Relaxed point defects in Ca7SnN6 (Ibam)

Each is one defect in a periodic cell, named by the atoms that it adds and removes. Nearby atoms may have rearranged, and its site needn't be the most stable one. Unless it was free, the lattice is the bulk crystal's, which may come from another functional.

Os in place of one Sn atom (Ca42N36OsSn5, charge -2, atomic moments summing to 1.9 μB), loosely relaxed in r2SCAN:
84
Lattice="0 11.7651 0 0 0 -12.6687 -9.5078 5.8826 -6.3343" pbc="T T T"
Ca -8.744 9.147 -17.343
Ca -7.13 15.086 -17.332
N -8.235 13.094 -16.768
N -7.675 7.297 -16.459
Os -6.338 5.885 -15.838
Ca -6.34 11.764 -15.838
Ca -9.5 17.639 -15.835
N -5.007 7.304 -15.207
N -7.666 16.236 -15.213
N -8.247 10.443 -14.885
N -4.459 13.104 -14.918
Ca -2.414 2.63 -14.261
Ca -7.124 8.453 -14.335
Ca -3.923 9.152 -14.323
Ca -8.748 14.386 -14.343
Ca -5.552 15.085 -14.336
Ca -8.101 5.339 -12.79
Ca -4.59 6.433 -12.792
N -8.77 7.666 -12.653
N -2.437 7.681 -12.704
N -5.595 9.945 -12.701
Ca -7.699 11.214 -12.676
Ca -1.369 11.224 -12.693
Ca -4.962 12.311 -12.686
N -7.112 13.584 -12.703
N -0.717 1.801 -12.639
N -3.923 4.106 -12.649
Ca -1.812 5.336 -12.647
Ca -2.414 2.597 -11.062
Ca -7.101 8.5 -11.097
Ca -0.756 8.519 -11.07
Ca -3.934 9.127 -11.119
Ca -8.755 14.419 -11.11
Ca -5.598 15.022 -11.111
N -5.067 7.195 -10.493
N -7.608 16.347 -10.503
N -1.316 4.513 -10.393
N -8.211 10.414 -10.433
N -1.909 10.414 -10.439
N -4.486 13.123 -10.426
Ca -9.475 5.88 -9.49
Sn -6.338 5.884 -9.503
Ca -3.203 5.876 -9.509
Sn -0.025 5.879 -9.507
Sn -9.488 11.761 -9.498
Ca -6.34 11.763 -9.509
Sn -3.194 11.766 -9.523
N -1.313 7.244 -8.62
N -4.473 10.424 -8.573
N -8.201 13.107 -8.569
N -1.929 1.32 -8.534
N -5.075 4.579 -8.5
N -7.602 7.196 -8.51
Ca -2.393 9.17 -7.971
Ca -3.927 2.651 -7.897
Ca -0.761 3.231 -7.932
Ca -5.576 8.502 -7.909
Ca -8.743 9.118 -7.895
Ca -7.089 15.026 -7.906
Ca -1.813 6.434 -6.369
N -3.916 7.666 -6.351
N -0.744 9.971 -6.359
N -8.751 15.872 -6.353
N -2.434 4.091 -6.309
N -7.102 9.954 -6.303
Ca -4.983 11.216 -6.33
Ca -7.701 12.324 -6.32
Ca -1.366 12.314 -6.3
N -5.567 13.588 -6.304
Ca -4.584 5.339 -6.215
Ca -8.087 6.43 -6.214
Ca -3.942 2.609 -4.658
Ca -0.78 3.28 -4.705
Ca -5.551 8.451 -4.663
Ca -2.413 9.118 -4.733
N -1.242 7.208 -4.136
N -4.427 10.451 -4.126
N -1.857 1.357 -4.043
N -5.007 4.472 -3.79
Ca -3.178 5.887 -3.163
Sn -3.148 11.762 -3.144
N -1.847 10.389 -2.287
N -1.26 4.541 -2.219
Ca -0.755 8.484 -1.617

Os in place of one Sn atom (Ca42N36OsSn5, atomic moments summing to 1.5 μB), loosely relaxed in r2SCAN:
84
Lattice="0 11.7651 0 0 0 -12.6687 -9.5078 5.8826 -6.3343" pbc="T T T"
Ca -8.769 9.126 -17.342
Ca -7.14 15.098 -17.335
N -8.242 13.107 -16.766
N -7.661 7.169 -16.529
Os -6.323 5.969 -15.836
Ca -6.342 11.762 -15.839
N -4.998 7.197 -15.161
N -7.637 16.271 -15.208
N -8.245 10.4 -14.917
N -4.44 13.115 -14.91
Ca -2.397 2.624 -14.254
Ca -7.115 8.5 -14.251
Ca -3.898 9.137 -14.324
Ca -8.729 14.379 -14.35
Ca -5.562 15.089 -14.323
Ca -8.092 5.339 -12.794
N -3.934 4.118 -12.656
Ca -1.816 5.33 -12.663
Ca -4.582 6.435 -12.731
N -8.749 7.676 -12.659
N -2.443 7.68 -12.729
N -5.586 9.926 -12.741
Ca -7.721 11.202 -12.681
Ca -1.357 11.213 -12.677
Ca -4.993 12.314 -12.704
N -7.116 13.558 -12.716
N -0.728 1.797 -12.622
Ca -0.778 8.507 -11.085
Ca -3.95 9.132 -11.12
Ca -8.738 14.421 -11.136
Ca -5.582 15.015 -11.105
Ca -2.41 2.611 -11.042
Ca -7.126 8.491 -11.047
N -5.056 7.208 -10.456
N -4.464 13.089 -10.477
N -7.597 16.346 -10.519
N -1.303 4.534 -10.42
N -8.204 10.436 -10.44
N -1.928 10.409 -10.439
Ca -9.484 5.883 -9.521
Sn -6.338 5.876 -9.502
Ca -3.197 5.88 -9.487
Sn -0.014 5.877 -9.508
Ca -0.019 11.724 -9.487
Sn -9.484 11.77 -9.499
Ca -6.337 11.778 -9.502
Sn -3.193 11.77 -9.503
N -1.927 1.35 -8.551
N -7.618 7.212 -8.552
N -1.296 7.226 -8.594
N -4.477 10.437 -8.562
N -5.082 4.572 -8.488
N -8.209 13.087 -8.528
Ca -2.394 9.16 -7.976
Ca -3.936 2.653 -7.864
Ca -0.779 3.254 -7.909
Ca -5.555 8.489 -7.95
Ca -8.734 9.127 -7.884
Ca -7.099 15.017 -7.898
Ca -1.816 6.449 -6.356
N -0.735 9.991 -6.388
N -2.446 4.111 -6.275
Ca -8.101 6.436 -6.278
N -3.931 7.673 -6.343
N -7.1 9.926 -6.262
Ca -4.963 11.204 -6.32
Ca -7.69 12.314 -6.298
Ca -1.362 12.33 -6.319
N -5.564 13.568 -6.283
N -8.75 15.884 -6.347
Ca -4.589 5.345 -6.221
Ca -2.392 9.139 -4.751
Ca -0.779 3.281 -4.695
Ca -5.552 8.483 -4.735
Ca -3.96 2.617 -4.649
N -1.876 1.348 -4.078
N -1.234 7.235 -4.124
N -4.437 10.41 -4.091
N -5.065 4.528 -3.802
Ca -3.135 5.867 -3.193
Sn -3.16 11.766 -3.165
N -1.868 10.425 -2.252
N -1.253 4.53 -2.237
Ca -0.752 8.504 -1.628

Os in place of one Sn atom (Ca42N36OsSn5, charge +2), loosely relaxed in r2SCAN:
84
Lattice="0 11.7651 0 0 0 -12.6687 -9.5078 5.8826 -6.3343" pbc="T T T"
Ca -8.774 9.147 -17.333
N -8.25 13.143 -16.728
N -7.563 7.132 -16.555
Os -6.341 5.892 -15.829
Ca -6.344 11.773 -15.832
N -5.122 7.141 -15.116
N -7.561 16.411 -15.112
N -8.252 10.396 -14.926
N -4.434 13.147 -14.926
Ca -3.917 9.146 -14.327
Ca -8.77 14.401 -14.331
Ca -2.374 2.601 -14.223
Ca -7.128 8.529 -14.227
Ca -5.56 15.014 -14.229
N -2.479 7.665 -12.771
N -5.579 9.935 -12.754
N -7.109 13.6 -12.755
N -3.951 4.112 -12.667
Ca -8.097 5.337 -12.683
Ca -1.822 5.322 -12.673
Ca -4.592 6.44 -12.68
N -8.737 7.667 -12.664
Ca -7.717 11.228 -12.694
Ca -4.97 12.308 -12.693
N -0.706 1.781 -12.559
Ca -1.356 11.202 -12.65
Ca -0.804 8.478 -11.103
Ca -3.962 9.145 -11.12
Ca -8.725 14.39 -11.122
Ca -5.559 15.035 -11.053
Ca -2.411 2.614 -11.013
Ca -7.126 8.51 -11.047
N -8.217 10.457 -10.465
N -4.474 13.081 -10.467
N -1.298 4.562 -10.443
N -5.061 7.225 -10.439
N -1.908 10.39 -10.398
N -7.624 16.315 -10.448
Ca -9.5 5.888 -9.496
Sn -6.346 5.888 -9.496
Ca -3.188 5.887 -9.493
Sn -0.019 5.887 -9.496
Sn -9.489 11.771 -9.493
Ca -6.343 11.761 -9.493
Sn -3.193 11.772 -9.497
Ca -0.075 11.762 -9.498
N -1.903 1.382 -8.593
N -5.07 4.55 -8.544
N -7.623 7.23 -8.548
N -1.29 7.211 -8.543
N -4.47 10.462 -8.526
N -8.208 13.083 -8.525
Ca -5.557 8.509 -7.952
Ca -2.408 9.153 -7.976
Ca -3.96 2.635 -7.869
Ca -0.803 3.294 -7.882
Ca -8.726 9.149 -7.87
Ca -7.132 15.04 -7.938
N -0.703 9.993 -6.427
Ca -4.589 5.339 -6.312
Ca -8.104 6.438 -6.31
Ca -1.827 6.455 -6.31
N -3.953 7.668 -6.329
Ca -4.972 11.23 -6.297
Ca -7.72 12.309 -6.296
Ca -1.356 12.335 -6.345
N -8.739 15.871 -6.317
N -2.477 4.112 -6.222
N -7.111 9.938 -6.233
N -5.577 13.604 -6.238
Ca -5.56 8.526 -4.762
Ca -2.376 9.175 -4.768
Ca -7.128 15.007 -4.758
Ca -3.915 2.628 -4.659
Ca -0.77 3.269 -4.676
N -1.886 1.324 -4.109
N -1.274 7.263 -4.061
N -4.438 10.397 -4.068
N -5.127 4.643 -3.882
Ca -3.106 5.889 -3.161
Sn -3.164 11.767 -3.158
N -1.276 4.515 -2.26
N -1.884 10.441 -2.215
Ca -0.765 8.501 -1.64

Os in place of one Sn atom (Ca42N36OsSn5, charge +4), loosely relaxed in r2SCAN:
84
Lattice="0 11.7651 0 0 0 -12.6687 -9.5078 5.8826 -6.3343" pbc="T T T"
Ca -8.793 9.148 -17.361
N -7.42 6.967 -16.792
N -8.237 13.166 -16.721
Os -6.34 5.882 -15.831
Sn -9.501 11.766 -15.836
Ca -6.341 11.765 -15.838
N -4.44 13.168 -14.952
N -7.419 4.798 -14.871
N -5.258 6.969 -14.876
N -8.242 10.367 -14.949
Ca -3.886 9.151 -14.308
Ca -8.79 14.381 -14.309
Ca -2.368 2.575 -14.213
Ca -7.102 8.591 -14.137
Ca -5.582 14.941 -14.133
N -2.492 7.659 -12.791
N -5.576 9.922 -12.754
N -7.106 13.599 -12.756
N -3.941 4.082 -12.666
Ca -1.811 5.318 -12.713
N -8.738 7.684 -12.667
Ca -7.727 11.247 -12.694
Ca -4.954 12.279 -12.694
Ca -8.124 5.362 -12.565
Ca -4.557 6.403 -12.57
Ca -1.357 11.199 -12.626
N -0.68 1.776 -12.549
Ca -0.803 8.456 -11.125
Ca -3.96 9.158 -11.109
Ca -8.714 14.371 -11.112
Ca -2.403 2.625 -11.013
Ca -7.137 8.512 -11.011
Ca -5.539 15.027 -11.011
N -1.268 4.594 -10.495
N -8.222 10.466 -10.478
N -4.458 13.066 -10.483
N -5.045 7.249 -10.394
N -1.873 10.375 -10.366
N -7.638 16.284 -10.391
Sn -6.339 5.884 -9.504
Ca -3.153 5.885 -9.505
Sn -9.495 11.766 -9.501
Ca -6.338 11.765 -9.503
Sn -3.186 11.766 -9.503
Ca -0.119 11.766 -9.496
N -1.875 1.388 -8.632
N -5.046 4.516 -8.614
N -7.631 7.249 -8.61
N -1.263 7.179 -8.513
N -4.462 10.465 -8.53
N -8.217 13.066 -8.528
Ca -5.541 8.505 -7.996
Ca -2.411 9.131 -7.992
Ca -7.141 15.03 -7.996
Ca -3.964 2.608 -7.893
Ca -0.801 3.304 -7.876
Ca -8.723 9.152 -7.895
N -0.683 9.993 -6.462
Ca -4.556 5.363 -6.441
Ca -8.123 6.407 -6.433
Ca -1.359 12.333 -6.377
Ca -1.815 6.452 -6.294
N -3.944 7.682 -6.336
N -7.112 9.924 -6.25
Ca -4.955 11.243 -6.313
Ca -7.725 12.282 -6.314
N -8.735 15.851 -6.339
N -2.491 4.112 -6.212
N -5.568 13.597 -6.247
Ca -5.578 8.594 -4.871
Ca -7.099 14.94 -4.874
Ca -2.365 9.193 -4.79
Ca -3.886 2.619 -4.693
Ca -0.765 3.252 -4.679
N -1.906 1.291 -4.158
N -5.262 4.801 -4.13
N -4.44 10.369 -4.054
N -1.296 7.274 -4.037
Ca -3.052 5.883 -3.175
Sn -3.178 11.765 -3.163
Ca -0.021 11.768 -3.164
N -1.301 4.494 -2.303
N -1.905 10.47 -2.174
Ca -0.766 8.507 -1.655

Os in place of one Sn atom (Ca42N36OsSn5, charge -4, atomic moments summing to 1.6 μB), loosely relaxed in r2SCAN:
84
Lattice="0 11.7651 0 0 0 -12.6687 -9.5078 5.8826 -6.3343" pbc="T T T"
Ca -8.758 9.168 -17.389
Ca -7.12 15.146 -17.287
N -8.158 13.111 -16.708
N -7.686 7.332 -16.456
Os -6.394 5.941 -15.87
Ca -6.332 11.762 -15.834
Ca -9.503 17.626 -15.817
N -4.956 7.373 -15.214
N -7.708 16.191 -15.211
N -4.501 13.119 -14.951
N -8.263 10.451 -14.879
Ca -8.712 14.334 -14.35
Ca -5.575 15.107 -14.366
Ca -2.44 2.635 -14.26
Ca -7.106 8.465 -14.331
Ca -3.91 9.167 -14.28
Ca -8.109 5.333 -12.827
Ca -4.593 6.436 -12.816
N -8.782 7.666 -12.654
N -2.495 7.719 -12.676
N -5.651 9.942 -12.667
Ca -7.721 11.209 -12.662
Ca -1.383 11.233 -12.696
Ca -4.946 12.306 -12.691
N -7.121 13.567 -12.657
N -0.669 1.824 -12.642
N -3.934 4.089 -12.644
Ca -1.786 5.368 -12.644
Ca -2.439 2.588 -11.097
Ca -7.113 8.503 -11.097
Ca -0.722 8.5 -11.082
Ca -3.926 9.127 -11.112
Ca -8.754 14.422 -11.083
Ca -5.617 15.016 -11.119
N -5.073 7.197 -10.499
N -7.596 16.373 -10.533
N -8.227 10.402 -10.401
N -1.86 10.383 -10.399
N -4.507 13.149 -10.37
N -1.377 4.456 -10.321
Sn -0.02 5.867 -9.576
Sn -3.185 11.756 -9.55
Ca -9.466 5.879 -9.504
Sn -6.341 5.893 -9.503
Ca -3.213 5.873 -9.494
Sn -9.503 11.76 -9.468
Ca -6.343 11.77 -9.5
N -1.301 7.23 -8.649
N -4.457 10.404 -8.604
N -8.179 13.134 -8.621
N -1.938 1.287 -8.51
N -5.092 4.608 -8.467
N -7.603 7.206 -8.508
Ca -0.767 3.227 -7.957
Ca -2.365 9.173 -7.98
Ca -3.922 2.663 -7.928
Ca -5.565 8.499 -7.899
Ca -8.753 9.133 -7.888
Ca -7.061 15.002 -7.881
Ca -1.808 6.426 -6.398
N -3.889 7.66 -6.355
Ca -4.965 11.217 -6.351
N -5.547 13.57 -6.358
N -8.756 15.859 -6.369
N -2.424 4.089 -6.333
N -7.035 9.928 -6.324
N -0.754 9.983 -6.346
Ca -7.731 12.309 -6.295
Ca -1.375 12.317 -6.277
Ca -4.591 5.334 -6.161
Ca -8.068 6.423 -6.204
Ca -3.982 2.579 -4.651
Ca -0.811 3.298 -4.691
Ca -5.51 8.456 -4.653
Ca -2.396 9.115 -4.707
N -1.217 7.176 -4.186
N -4.401 10.49 -4.154
N -1.861 1.361 -4.014
N -5.01 4.431 -3.79
Ca -3.236 5.902 -3.218
Sn -3.139 11.759 -3.095
N -1.313 4.526 -2.257
N -1.789 10.342 -2.348
Ca -0.735 8.464 -1.575

Os in place of one Sn atom (Ca42N36OsSn5, charge -3, atomic moments summing to 2.3 μB), relaxed in r2SCAN:
84
Lattice="0 11.7651 0 0 0 -12.6687 -9.5078 5.8826 -6.3343" pbc="T T T"
Ca -8.764 9.154 -17.371
Ca -7.101 15.096 -17.331
N -8.155 13.151 -16.672
N -7.667 7.314 -16.46
Ca -9.499 5.888 -15.824
Os -6.342 5.906 -15.839
Ca -6.337 11.769 -15.82
N -5.014 7.316 -15.221
N -7.658 16.262 -15.206
N -4.492 13.138 -14.972
N -8.275 10.451 -14.898
Ca -8.718 14.348 -14.366
Ca -7.14 8.471 -14.333
Ca -3.916 9.157 -14.305
Ca -5.565 15.089 -14.337
Ca -2.423 2.622 -14.246
Ca -8.102 5.322 -12.797
Ca -4.602 6.424 -12.792
N -3.938 4.08 -12.658
N -8.772 7.648 -12.665
N -2.514 7.704 -12.72
N -5.654 9.929 -12.702
Ca -7.721 11.211 -12.68
Ca -1.385 11.227 -12.694
Ca -4.936 12.299 -12.696
N -7.121 13.577 -12.69
N -0.664 1.819 -12.624
Ca -1.799 5.349 -12.631
Ca -2.442 2.583 -11.078
Ca -7.112 8.504 -11.113
Ca -0.738 8.502 -11.093
Ca -3.928 9.121 -11.14
Ca -8.741 14.405 -11.089
Ca -5.609 15.017 -11.113
N -5.076 7.2 -10.499
N -7.602 16.361 -10.52
N -8.222 10.408 -10.42
N -1.865 10.378 -10.397
N -4.513 13.136 -10.377
N -1.394 4.456 -10.301
Sn -0.028 5.877 -9.585
Ca -9.472 5.882 -9.521
Sn -6.343 5.894 -9.502
Ca -3.212 5.878 -9.483
Sn -9.491 11.758 -9.476
Ca -6.34 11.763 -9.5
Sn -3.188 11.753 -9.541
N -1.3 7.234 -8.641
N -4.458 10.417 -8.575
N -8.173 13.127 -8.616
N -1.939 1.303 -8.522
N -5.086 4.597 -8.485
N -7.61 7.202 -8.505
Ca -0.799 3.262 -7.96
Ca -2.373 9.171 -7.985
Ca -3.937 2.647 -7.917
Ca -5.571 8.508 -7.9
Ca -8.748 9.125 -7.872
Ca -7.061 15.007 -7.89
Ca -1.802 6.444 -6.374
N -0.743 9.98 -6.368
N -2.441 4.106 -6.3
N -3.908 7.647 -6.349
N -7.039 9.94 -6.309
Ca -4.964 11.228 -6.331
Ca -7.737 12.313 -6.282
Ca -1.372 12.321 -6.302
N -5.554 13.599 -6.313
N -8.739 15.843 -6.349
Ca -4.588 5.331 -6.206
Ca -8.078 6.421 -6.217
Ca -0.794 3.287 -4.692
Ca -5.545 8.48 -4.676
Ca -2.383 9.138 -4.728
Ca -3.956 2.594 -4.649
N -1.234 7.201 -4.14
N -4.404 10.463 -4.128
N -1.867 1.348 -4.047
N -5.013 4.493 -3.786
Ca -3.179 5.894 -3.174
Sn -3.139 11.759 -3.102
N -1.295 4.518 -2.259
N -1.79 10.344 -2.349
Ca -0.735 8.467 -1.592

Os in place of one Sn atom (Ca42N36OsSn5, charge -1, atomic moments summing to 2.3 μB), relaxed in r2SCAN:
84
Lattice="0 11.7651 0 0 0 -12.6687 -9.5078 5.8826 -6.3343" pbc="T T T"
Ca -8.732 9.157 -17.33
Ca -7.114 15.069 -17.337
N -8.243 13.085 -16.782
N -7.66 7.292 -16.448
Ca -9.495 5.878 -15.83
Os -6.334 5.878 -15.826
Ca -6.333 11.764 -15.83
N -5.011 7.293 -15.208
N -7.658 16.229 -15.217
N -8.241 10.437 -14.885
N -4.423 13.087 -14.876
Ca -7.122 8.446 -14.323
Ca -3.938 9.156 -14.327
Ca -8.744 14.375 -14.322
Ca -5.555 15.07 -14.319
Ca -2.41 2.645 -14.25
Ca -8.084 5.325 -12.78
Ca -4.588 6.428 -12.795
N -2.426 7.67 -12.7
N -5.562 9.957 -12.686
Ca -7.692 11.201 -12.68
Ca -1.35 11.207 -12.691
Ca -4.975 12.324 -12.668
N -7.105 13.569 -12.696
N -0.734 1.784 -12.631
N -3.916 4.107 -12.647
Ca -1.808 5.327 -12.633
N -8.751 7.65 -12.645
Ca -7.088 8.507 -11.095
Ca -0.751 8.525 -11.072
Ca -3.921 9.099 -11.115
Ca -8.733 14.406 -11.11
Ca -5.562 15.029 -11.082
Ca -2.387 2.594 -11.032
N -5.071 7.179 -10.503
N -1.926 10.422 -10.458
N -7.602 16.337 -10.49
N -1.306 4.521 -10.387
N -8.207 10.421 -10.443
N -4.463 13.102 -10.433
Ca -9.47 5.877 -9.493
Sn -6.336 5.882 -9.494
Ca -3.202 5.877 -9.495
Sn -0.02 5.882 -9.494
Sn -9.48 11.757 -9.494
Ca -6.335 11.76 -9.495
Sn -3.185 11.759 -9.495
N -1.307 7.234 -8.594
N -8.201 13.102 -8.559
N -1.922 1.334 -8.536
N -5.07 4.571 -8.499
N -7.596 7.185 -8.487
N -4.465 10.426 -8.548
Ca -3.933 2.647 -7.881
Ca -0.763 3.242 -7.924
Ca -5.579 8.507 -7.896
Ca -8.748 9.103 -7.873
Ca -2.403 9.15 -7.949
Ca -7.107 15.033 -7.909
N -0.735 9.973 -6.363
N -2.427 4.088 -6.293
Ca -1.813 6.433 -6.346
N -3.923 7.65 -6.344
N -7.105 9.956 -6.298
Ca -4.974 11.203 -6.31
Ca -7.694 12.324 -6.323
Ca -1.355 12.315 -6.308
N -5.562 13.571 -6.295
N -8.751 15.869 -6.34
Ca -4.582 5.325 -6.208
Ca -8.086 6.428 -6.195
Ca -3.927 2.61 -4.666
Ca -0.759 3.266 -4.706
Ca -5.544 8.441 -4.663
Ca -2.395 9.122 -4.731
N -1.853 1.35 -4.057
N -1.236 7.214 -4.119
N -4.428 10.435 -4.109
N -5.01 4.464 -3.774
Ca -3.175 5.879 -3.159
Sn -3.144 11.763 -3.161
N -1.858 10.402 -2.269
N -1.239 4.545 -2.196
Ca -0.77 8.481 -1.623

Os in place of one Sn atom (Ca42N36OsSn5, charge +1, atomic moments summing to 0.8 μB), loosely relaxed in r2SCAN:
84
Lattice="0 11.7651 0 0 0 -12.6687 -9.5078 5.8826 -6.3343" pbc="T T T"
Ca -7.129 15.042 -17.374
Ca -8.77 9.129 -17.348
N -8.245 13.116 -16.751
N -7.596 7.144 -16.59
Os -6.338 5.949 -15.836
Ca -6.339 11.757 -15.839
N -5.081 7.151 -15.092
N -7.553 16.319 -15.147
N -8.248 10.4 -14.918
N -4.433 13.119 -14.92
Ca -3.909 9.131 -14.323
Ca -8.731 14.388 -14.349
Ca -5.552 15.042 -14.298
Ca -2.382 2.602 -14.244
Ca -7.114 8.531 -14.231
N -3.941 4.112 -12.665
Ca -8.09 5.344 -12.748
Ca -1.826 5.326 -12.677
Ca -4.581 6.434 -12.693
N -8.742 7.678 -12.67
N -2.459 7.678 -12.745
N -5.576 9.928 -12.741
Ca -7.715 11.222 -12.686
Ca -1.347 11.208 -12.661
Ca -4.982 12.307 -12.705
N -7.111 13.581 -12.733
N -0.716 1.796 -12.597
Ca -0.79 8.481 -11.097
Ca -3.952 9.138 -11.111
Ca -8.738 14.41 -11.134
Ca -5.568 15.015 -11.087
Ca -2.415 2.617 -11.032
Ca -7.132 8.494 -11.042
N -8.211 10.446 -10.454
N -4.462 13.076 -10.479
N -7.603 16.329 -10.498
N -1.296 4.547 -10.439
N -5.054 7.218 -10.439
N -1.9 10.395 -10.41
Ca -9.489 5.881 -9.519
Sn -6.34 5.876 -9.503
Ca -3.192 5.874 -9.485
Sn -0.016 5.878 -9.503
Ca -0.037 11.739 -9.482
Sn -9.493 11.768 -9.502
Ca -6.339 11.771 -9.502
Sn -3.184 11.767 -9.503
N -1.906 1.364 -8.577
N -7.62 7.221 -8.564
N -1.291 7.219 -8.575
N -4.471 10.448 -8.552
N -5.082 4.563 -8.504
N -8.214 13.077 -8.527
Ca -5.547 8.493 -7.962
Ca -2.393 9.157 -7.983
Ca -3.939 2.651 -7.872
Ca -0.791 3.276 -7.903
Ca -8.731 9.133 -7.892
Ca -7.113 15.018 -7.917
N -0.713 9.993 -6.414
N -2.458 4.111 -6.252
Ca -4.586 5.345 -6.255
Ca -8.103 6.436 -6.311
Ca -1.822 6.453 -6.338
N -3.937 7.679 -6.336
N -7.107 9.931 -6.263
Ca -4.964 11.222 -6.318
Ca -7.699 12.309 -6.299
Ca -1.351 12.334 -6.332
N -5.567 13.581 -6.274
N -8.74 15.877 -6.337
Ca -5.565 8.528 -4.773
Ca -2.38 9.159 -4.766
Ca -3.952 2.621 -4.652
Ca -0.778 3.274 -4.685
N -1.88 1.333 -4.096
N -1.264 7.248 -4.091
N -4.432 10.4 -4.087
N -5.13 4.555 -3.862
Ca -3.132 5.862 -3.188
Sn -3.158 11.76 -3.165
N -1.273 4.517 -2.26
N -1.876 10.429 -2.232
Ca -0.754 8.503 -1.635

Os in place of one Sn atom (Ca42N36OsSn5, charge +3, atomic moments summing to 0.8 μB), relaxed in r2SCAN:
84
Lattice="0 11.7651 0 0 0 -12.6687 -9.5078 5.8826 -6.3343" pbc="T T T"
Ca -8.775 9.143 -17.349
N -7.486 7.037 -16.711
N -8.239 13.159 -16.725
Os -6.34 5.883 -15.837
Sn -9.506 11.767 -15.836
Ca -6.339 11.769 -15.84
N -7.479 4.731 -14.953
N -5.195 7.038 -14.963
N -8.242 10.375 -14.945
N -4.438 13.16 -14.947
Ca -3.907 9.142 -14.322
Ca -8.773 14.389 -14.325
Ca -2.376 2.589 -14.215
Ca -7.105 8.559 -14.183
Ca -5.58 14.97 -14.18
N -2.48 7.664 -12.784
N -5.578 9.928 -12.755
N -7.105 13.598 -12.757
N -3.947 4.09 -12.675
Ca -1.818 5.32 -12.703
N -8.736 7.677 -12.677
Ca -7.723 11.237 -12.702
Ca -4.961 12.293 -12.701
N -0.693 1.781 -12.557
Ca -8.116 5.35 -12.608
Ca -4.564 6.419 -12.618
Ca -1.353 11.201 -12.635
Ca -0.796 8.468 -11.123
Ca -3.955 9.146 -11.12
Ca -8.721 14.379 -11.12
Ca -2.401 2.623 -11.01
Ca -7.134 8.506 -11.031
Ca -5.54 15.028 -11.027
N -1.272 4.584 -10.485
N -8.218 10.463 -10.479
N -4.459 13.066 -10.484
N -5.05 7.238 -10.414
N -1.882 10.379 -10.378
N -7.632 16.291 -10.41
Sn -6.341 5.884 -9.503
Ca -3.161 5.883 -9.508
Sn -9.494 11.765 -9.503
Ca -6.339 11.767 -9.502
Sn -3.184 11.766 -9.501
Ca -0.088 11.76 -9.489
N -1.882 1.386 -8.62
N -5.052 4.526 -8.593
N -7.626 7.239 -8.587
N -1.27 7.189 -8.525
N -4.465 10.464 -8.53
N -8.216 13.066 -8.524
Ca -5.544 8.503 -7.977
Ca -2.407 9.138 -7.995
Ca -7.142 15.034 -7.981
Ca -3.957 2.619 -7.884
Ca -0.796 3.298 -7.876
Ca -8.727 9.143 -7.882
N -0.691 9.988 -6.454
Ca -4.564 5.351 -6.395
Ca -8.118 6.418 -6.385
Ca -1.356 12.329 -6.366
Ca -1.817 6.447 -6.304
N -3.944 7.677 -6.329
Ca -4.957 11.236 -6.304
Ca -7.719 12.293 -6.305
N -8.733 15.855 -6.328
N -2.481 4.106 -6.216
N -7.105 9.929 -6.246
N -5.573 13.596 -6.247
Ca -5.575 8.557 -4.823
Ca -2.372 9.181 -4.79
Ca -7.1 14.971 -4.825
Ca -3.905 2.622 -4.679
Ca -0.766 3.257 -4.675
N -1.898 1.301 -4.145
N -5.201 4.731 -4.051
N -4.439 10.374 -4.06
N -1.287 7.269 -4.049
Ca -3.084 5.883 -3.177
Sn -3.174 11.765 -3.167
Ca -0.011 11.764 -3.162
N -1.291 4.498 -2.293
N -1.903 10.462 -2.186
Ca -0.768 8.508 -1.659
